Relaxed point defects in PbSn3Cd4Li8Te16 (P-4m2)

Each is one defect in a periodic cell, named by the atoms that it adds and removes. Nearby atoms may have rearranged, and its site needn't be the most stable one. Unless it was free, the lattice is the bulk crystal's, which may come from another functional.

One interstitial Ag atom (AgCd8Li16Pb2Sn6Te32, net moment 0.8 μB), relaxed in r2SCAN+rVV10 with the lattice free:
65
Lattice="-9.0141 -9.0141 0.0101 -9.0711 9.0711 -0.0001 0.0927 -27.1207 -12.8132" pbc="T T T"
Cd -13.492 -27.132 -12.729
Cd -4.414 -27.043 -12.703
Te -15.661 -22.59 -11.202
Te -6.644 -22.587 -11.159
Te -2.204 -22.607 -11.156
Te -11.182 -22.605 -11.136
Te -6.743 -18.039 -11.062
Te -6.695 -27.061 -11.017
Te -11.239 -18.064 -11.033
Te -11.377 -27.105 -10.912
Li -11.208 -20.356 -9.589
Li -2.214 -20.39 -9.566
Li -15.707 -20.312 -9.583
Li -6.727 -20.334 -9.62
Li -11.236 -15.772 -9.596
Li -11.265 -24.814 -9.54
Li -6.669 -24.776 -9.539
Li -6.763 -15.794 -9.55
Te -8.963 -24.785 -8.081
Te -13.462 -20.263 -8.073
Te -4.487 -20.288 -8.079
Te -13.48 -15.826 -8.067
Te -4.506 -15.839 -8.053
Te -8.983 -11.347 -8.108
Te -8.959 -20.378 -8.049
Te -9.004 -15.754 -8.036
Cd -8.966 -18.072 -6.365
Sn -4.47 -18.074 -6.416
Sn -13.487 -18.046 -6.413
Cd -13.531 -13.514 -6.414
Sn -8.992 -13.525 -6.393
Cd -4.481 -13.534 -6.395
Cd -8.993 -9.029 -6.444
Sn -9.02 -4.507 -6.396
Te -11.227 -13.489 -4.755
Te -11.312 -8.99 -4.773
Te -6.688 -9.036 -4.76
Te -6.778 -13.508 -4.73
Te -15.718 -9.012 -4.701
Te -2.28 -9.032 -4.728
Te -11.24 -4.515 -4.742
Te -6.802 -4.533 -4.736
Li -11.271 -11.231 -3.259
Li -2.252 -6.73 -3.269
Li -11.36 -2.255 -3.27
Li -6.732 -11.268 -3.189
Li -11.294 -6.759 -3.213
Li -6.71 -6.786 -3.22
Li -15.747 -6.709 -3.243
Li -6.754 -2.287 -3.226
Te -9.032 2.453 -1.896
Te -9.002 -6.755 -1.776
Te -9.076 -2.228 -1.792
Te -9.027 -11.252 -1.747
Te -4.461 -6.813 -1.673
Te -13.53 -6.719 -1.653
Te -13.549 -2.28 -1.65
Te -4.475 -2.333 -1.607
Cd -9.094 -4.51 -0.106
Cd -9.005 4.569 -0.08
Pb -9.032 -8.998 0.007
Sn -13.533 -4.497 0.007
Ag -6.904 -2.112 0.002
Pb -9.225 0.209 0.002
Sn -13.462 4.446 0.002
